Relaxed structures from a DFT study of the aqueous equilibrium [Fe(H2O)6]³⁺ + C2H2O2S²⁻ ⇌ [Fe(C2H2O2S)(H2O)4]⁺ + 2 H2O; ligand, in any protonation state: thioglycolate

They can include metastable forms and fragments. Learned potentials proposed many of the starting structures.

A dissolved species (2 C, 1 Fe, 10 H, 6 O and 1 S atoms, charge +1, sextet), relaxed in B3LYP-D4 in a continuum of water:
20
pbc="F F F"
Fe 0.119 -0.149 0.355
S -0.515 -1.785 -1.126
C -0.77 -0.708 -2.569
C -0.405 0.76 -2.349
O -0.029 1.115 -1.163
O -0.488 1.546 -3.297
H -0.186 -1.095 -3.418
H -1.831 -0.757 -2.866
O 0.273 -1.47 2.008
O 2.234 -0.374 0.158
O -1.824 0.289 1.149
O 0.756 1.506 1.622
H -0.378 -1.366 2.722
H 1.142 -1.548 2.437
H 2.596 -1.247 -0.064
H 2.765 -0.042 0.901
H -2.593 0.018 0.62
H -1.977 1.221 1.381
H 0.947 2.331 1.147
H 0.165 1.755 2.352

A dissolved species (2 C, 1 Fe, 10 H, 6 O and 1 S atoms, charge +1, sextet), relaxed in B3LYP-D4 in a continuum of water:
20
pbc="F F F"
Fe -0.114 0.17 0.246
S -0.761 0.902 -1.832
C 0.309 -0.195 -2.812
C 1.202 -1.126 -1.991
O 1.111 -1.065 -0.702
O 1.967 -1.893 -2.582
H -0.32 -0.811 -3.474
H 0.95 0.418 -3.465
O 1.392 1.641 0.613
O -1.642 -1.304 0.516
O -1.393 1.46 1.339
O 0.697 -0.68 2.085
H 1.695 1.711 1.534
H 1.243 2.55 0.306
H -1.785 -1.605 1.429
H -2.526 -1.139 0.147
H -0.984 2.137 1.904
H -2.116 1.065 1.854
H 0.118 -0.623 2.863
H 0.956 -1.614 2.02

A dissolved species (2 C, 1 Fe, 10 H, 6 O and 1 S atoms, charge +1, sextet), relaxed in B3LYP-D4 in a continuum of water:
20
pbc="F F F"
Fe 0.11 -0.112 0.281
S 1.718 0.768 -1.1
C 0.598 1.446 -2.363
C -0.89 1.247 -2.078
O -1.216 0.602 -1.005
O -1.717 1.701 -2.874
H 0.793 2.524 -2.475
H 0.83 0.98 -3.334
O -0.06 1.542 1.62
O 1.463 -0.907 1.704
O -1.606 -0.814 1.433
O 0.077 -2.086 -0.544
H -0.538 1.356 2.446
H 0.739 2.032 1.874
H 1.539 -1.873 1.778
H 1.436 -0.559 2.611
H -1.461 -1.596 1.991
H -2.396 -1.013 0.904
H 0.905 -2.465 -0.883
H -0.323 -2.774 0.015

A dissolved species (2 C, 1 Fe, 10 H, 6 O and 1 S atoms, charge +1, sextet), relaxed in B3LYP-D4 in a continuum of water:
20
pbc="F F F"
Fe 0.152 0.167 -0.224
S 1.448 -1.33 0.937
C 0.108 -2.114 1.885
C -1.287 -1.548 1.621
O -1.393 -0.589 0.759
O -2.249 -2.02 2.232
H 0.326 -2.019 2.961
H 0.094 -3.193 1.66
O -1.296 1.454 -1.229
O 0.378 1.83 1.098
O 1.755 1.023 -1.317
O -0.169 -1.03 -1.964
H 0.143 2.699 0.731
H -0.526 -0.556 -2.734
H 2.001 1.944 -1.129
H -0.949 2.296 -1.567
H -2.075 1.688 -0.696
H 0.558 -1.581 -2.298
H 1.758 0.924 -2.284
H 1.225 1.952 1.557

A dissolved species (2 C, 1 Fe, 12 H, 7 O and 1 S atoms, charge +1, sextet), relaxed in B3LYP-D4 in a continuum of water:
23
pbc="F F F"
Fe 0.623 0.36 0.224
S 0.62 -0.419 -1.951
C -0.612 -1.756 -2.107
C -2.053 -1.233 -1.92
O -2.388 -0.881 -0.736
O -2.794 -1.178 -2.916
H -0.401 -2.523 -1.349
H -0.498 -2.187 -3.108
O 2.461 -0.491 0.846
O -0.507 -1.202 0.975
O -1.172 1.511 -0.01
O 0.681 1.166 2.268
O 1.737 2.058 -0.318
H 2.726 -1.363 0.51
H 2.584 -0.521 1.81
H -1.355 -1.2 0.407
H -0.774 -1.145 1.907
H -1.491 1.903 0.82
H -1.88 0.893 -0.306
H 0.754 2.134 2.311
H -0.076 0.939 2.833
H 2.554 2.231 0.179
H 1.26 2.905 -0.368

A dissolved species (2 C, 1 Fe, 10 H, 6 O and 1 S atoms, charge +1, sextet), relaxed in B3LYP-D4 in a continuum of water:
20
pbc="F F F"
Fe -0.095 0.047 -0.299
S 1.156 -1.843 0.071
C 1.614 -1.487 1.795
C 1.059 -0.177 2.352
O 0.333 0.551 1.567
O 1.322 0.136 3.517
H 2.712 -1.463 1.876
H 1.268 -2.313 2.437
O 1.445 1.259 -1.148
O -2.002 -0.786 0.202
O -1.198 1.923 -0.415
O -0.591 -0.435 -2.304
H 2.09 0.85 -1.747
H 1.138 2.067 -1.592
H -2.777 -0.294 -0.117
H -2.171 -1.719 -0.007
H -1.611 2.212 0.416
H -1.901 1.964 -1.084
H -1.518 -0.644 -2.51
H -0.273 0.152 -3.01

A dissolved species (2 C, 1 Fe, 12 H, 7 O and 1 S atoms, charge +1, sextet), relaxed in B3LYP-D4 in a continuum of water:
23
pbc="F F F"
Fe 0.561 0.223 -0.389
S -1.438 -0.14 -1.486
C -2.439 -1.331 -0.532
C -2.881 -0.753 0.83
O -4.077 -0.453 0.983
O -1.97 -0.614 1.717
H -1.843 -2.24 -0.367
H -3.319 -1.574 -1.14
O 2.49 0.621 0.591
O 0.341 -1.378 0.904
O 0.963 1.922 -1.563
O 1.812 -0.881 -1.686
O -0.282 1.515 1.099
H 2.586 0.294 1.501
H 2.728 1.562 0.63
H 1.013 -1.484 1.596
H -0.555 -1.214 1.364
H 0.75 2.789 -1.176
H 1.852 2.002 -1.948
H 1.591 -0.99 -2.625
H 2.758 -0.658 -1.65
H -0.993 1.013 1.559
H 0.353 1.771 1.789

A dissolved species with 12 outer waters (2 C, 1 Fe, 34 H, 18 O and 1 S atoms, charge +1, sextet), relaxed in B3LYP-D4 in a continuum of water:
56
pbc="F F F"
Fe -0.003 -0.201 -0.743
S -0.426 -2.2 -1.93
C -0.128 -1.569 -3.614
C 0.26 -0.095 -3.66
O 0.474 0.513 -2.549
O 0.365 0.468 -4.764
H 0.684 -2.144 -4.087
H -1.027 -1.71 -4.231
O -0.474 -1.022 1.051
O 2.026 -0.62 -0.3
O -1.925 0.582 -0.894
O 0.546 1.7 0.031
H -1.26 -0.758 1.602
H 0.109 -1.657 1.543
H 2.245 -1.58 -0.348
H 2.258 -0.349 0.63
H -2.714 0.086 -0.555
H -2.066 1.541 -0.654
H 0.432 2.44 -0.619
H -0.037 1.924 0.807
O -2.629 -0.134 2.316
H -3.293 -0.375 1.627
H -2.934 -0.53 3.147
O 0.049 3.741 -1.704
H 0.139 3.546 -2.674
H 0.52 4.575 -1.556
O 0.253 3.204 -4.37
H 0.354 2.233 -4.533
H 1.043 3.608 -4.762
O 2.227 -3.362 -0.315
H 2.971 -3.909 -0.611
H 1.521 -3.485 -0.978
O 1.285 -2.684 2.199
H 1.659 -3.112 1.395
H 1.011 -3.4 2.792
O -4.063 -0.751 0.094
H -4.93 -0.393 -0.152
H -3.98 -1.628 -0.364
O -3.574 -3.012 -1.301
H -2.648 -2.83 -1.568
H -3.527 -3.837 -0.792
O 5.16 -0.036 2.993
H 5.332 -0.191 3.935
H 5.714 -0.688 2.535
O -1.038 2.21 2.17
H -1.64 1.44 2.261
H -0.32 2.057 2.834
O 2.5 -0.177 2.323
H 3.454 -0.173 2.576
H 2.17 -1.081 2.514
O -2.28 3.18 -0.274
H -1.532 3.522 -0.813
H -1.927 3.143 0.634
O 1.103 1.692 3.781
H 1.607 0.999 3.285
H 0.901 1.291 4.64
